Relaxed surfaces of W18Nb4Bi4K3 (P4/mmm)

Miller indices refer to the conventional cell with roughly a = 4.5 Å, c = 32.2 Å. A slab's termination, or an adsorbate's site, needn't be the most stable one. Unless it was free, the lattice is the bulk crystal's, which may come from another functional.

A (001) slab (4 Bi, 3 K, 4 Nb and 18 W atoms), relaxed in r2SCAN+rVV10 with the first 24 atoms held:
29
Lattice="4.5165 0 0 0 4.5165 0 0 0 45.1449" pbc="T T F"
Bi 2.258 0 14.507
Bi 0 2.258 14.507
Nb 0 0 16.601
Nb 2.258 2.258 16.605
W 2.258 0 18.194
W 0 2.258 18.194
W 0 0 19.745
W 2.258 2.258 19.745
W 2.258 0 21.32
W 0 2.258 21.32
W 0 0 22.883
W 2.258 2.258 22.883
W 2.258 0 24.456
W 0 2.258 24.456
W 0 0 26.029
W 2.258 2.258 26.029
W 2.258 0 27.592
W 0 2.258 27.592
W 0 0 29.167
W 2.258 2.258 29.167
W 2.258 0 30.718
W 0 2.258 30.718
Nb 0 0 32.311
Nb 2.258 2.258 32.307
K 2.258 2.258 8.05
K 0 0 11.59
Bi 2.258 0 34.403
Bi 0 2.258 34.403
K 0 0 37.321

A (102) slab (20 Bi, 15 K, 20 Nb and 90 W atoms), relaxed in r2SCAN+rVV10 with the first 90 atoms held:
145
Lattice="4.5165 0 0 0 68.0665 0 0 0 31.1753" pbc="T T F"
K 0 19.135 12.206
W 2.258 30.694 12.25
W 0 64.727 12.25
Bi 2.258 42.434 12.33
W 0 32.235 12.563
W 2.258 66.268 12.563
Bi 2.258 22.036 12.795
Bi 0 56.069 12.795
W 2.258 33.776 12.876
K 0 45.335 12.919
W 0 67.81 12.876
W 2.258 1.275 13.187
Nb 0 24.088 13.212
W 0 35.309 13.187
Nb 2.258 58.125 13.213
W 0 2.819 13.5
W 2.258 25.649 13.529
W 2.258 36.852 13.5
W 0 59.682 13.529
K 2.258 14.994 13.669
W 2.258 4.339 13.809
W 0 27.169 13.838
W 0 38.372 13.809
W 2.258 61.202 13.838
Nb 0 5.9 14.126
Nb 2.258 39.929 14.126
W 2.258 28.712 14.151
W 0 62.745 14.151
K 0 52.719 14.419
Bi 2.258 7.952 14.543
W 0 30.244 14.463
Bi 0 41.985 14.543
W 2.258 64.278 14.463
W 2.258 31.786 14.776
W 0 65.819 14.776
Bi 0 21.586 15.008
Bi 2.258 55.62 15.008
K 0 10.852 15.132
W 0 33.327 15.089
W 2.258 67.36 15.089
W 0 0.826 15.4
Nb 2.258 23.642 15.426
W 2.258 34.859 15.4
Nb 0 57.671 15.425
W 2.258 2.369 15.713
W 0 25.199 15.742
W 0 36.402 15.714
W 2.258 59.232 15.742
K 2.258 48.577 15.882
W 0 3.889 16.022
W 2.258 37.923 16.022
W 2.258 26.72 16.051
W 0 60.753 16.051
Nb 2.258 5.446 16.339
Nb 0 39.484 16.339
W 0 28.263 16.364
W 2.258 62.296 16.364
K 0 18.236 16.632
W 2.258 29.795 16.676
W 0 63.828 16.676
Bi 0 7.502 16.756
Bi 2.258 41.535 16.756
W 0 31.336 16.989
W 2.258 65.369 16.989
Bi 2.258 21.137 17.221
Bi 0 55.17 17.221
W 2.258 32.877 17.302
K 0 44.436 17.345
W 0 66.91 17.302
W 2.258 0.376 17.613
Nb 0 23.188 17.638
W 0 34.41 17.613
Nb 2.258 57.226 17.639
W 0 1.92 17.927
W 2.258 35.953 17.927
W 2.258 24.75 17.955
W 0 58.783 17.955
K 2.258 14.095 18.095
W 2.258 3.44 18.235
W 0 37.473 18.235
W 0 26.27 18.264
W 2.258 60.303 18.264
Nb 0 5.001 18.552
W 2.258 27.813 18.578
Nb 2.258 39.03 18.552
W 0 61.846 18.578
W 0 29.345 18.889
W 2.258 63.379 18.889
Bi 2.258 7.053 18.969
Bi 0 41.086 18.969
K 0 21.704 7.002
Bi 2.258 24.405 7.382
K 2.258 17.49 8.58
Nb 0 25.325 8.789
W 2.258 26.76 9.154
K 0 55.024 9.522
W 0 28.152 9.58
W 2.258 29.679 9.843
Bi 2.258 57.728 9.802
W 0 31.186 10.165
Bi 0 22.704 10.326
W 2.258 32.701 10.445
Nb 2.258 24.584 10.816
W 0 34.203 10.771
W 2.258 35.72 11.047
Nb 0 58.743 11.124
W 0 26.135 11.322
W 0 37.248 11.401
K 2.258 49.924 11.392
W 2.258 60.259 11.385
W 2.258 38.7 11.643
W 2.258 27.658 11.662
W 0 61.692 11.755
W 0 29.186 11.984
Nb 0 40.232 11.995
W 2.258 63.236 12.023
W 0 64.896 19.118
W 2.258 30.867 19.175
W 2.258 66.43 19.399
W 0 32.398 19.477
W 0 67.941 19.724
Nb 2.258 22.908 19.785
W 2.258 33.917 19.77
W 2.258 1.432 20
W 0 24.418 20.142
W 0 35.443 20.095
W 0 2.865 20.372
W 2.258 25.882 20.36
Bi 0 21.449 20.527
W 2.258 36.963 20.453
Nb 2.258 4.389 20.653
W 0 27.405 20.717
K 0 8.68 20.969
W 2.258 28.916 20.99
Nb 0 38.504 20.956
W 0 30.418 21.311
Bi 2.258 40.358 21.452
W 2.258 31.922 21.58
W 0 33.415 21.906
Bi 0 5.334 22.001
W 2.258 34.934 22.179
W 0 36.319 22.608
Nb 2.258 37.754 23.005
K 0 41.88 23.509
Bi 0 38.584 24.451
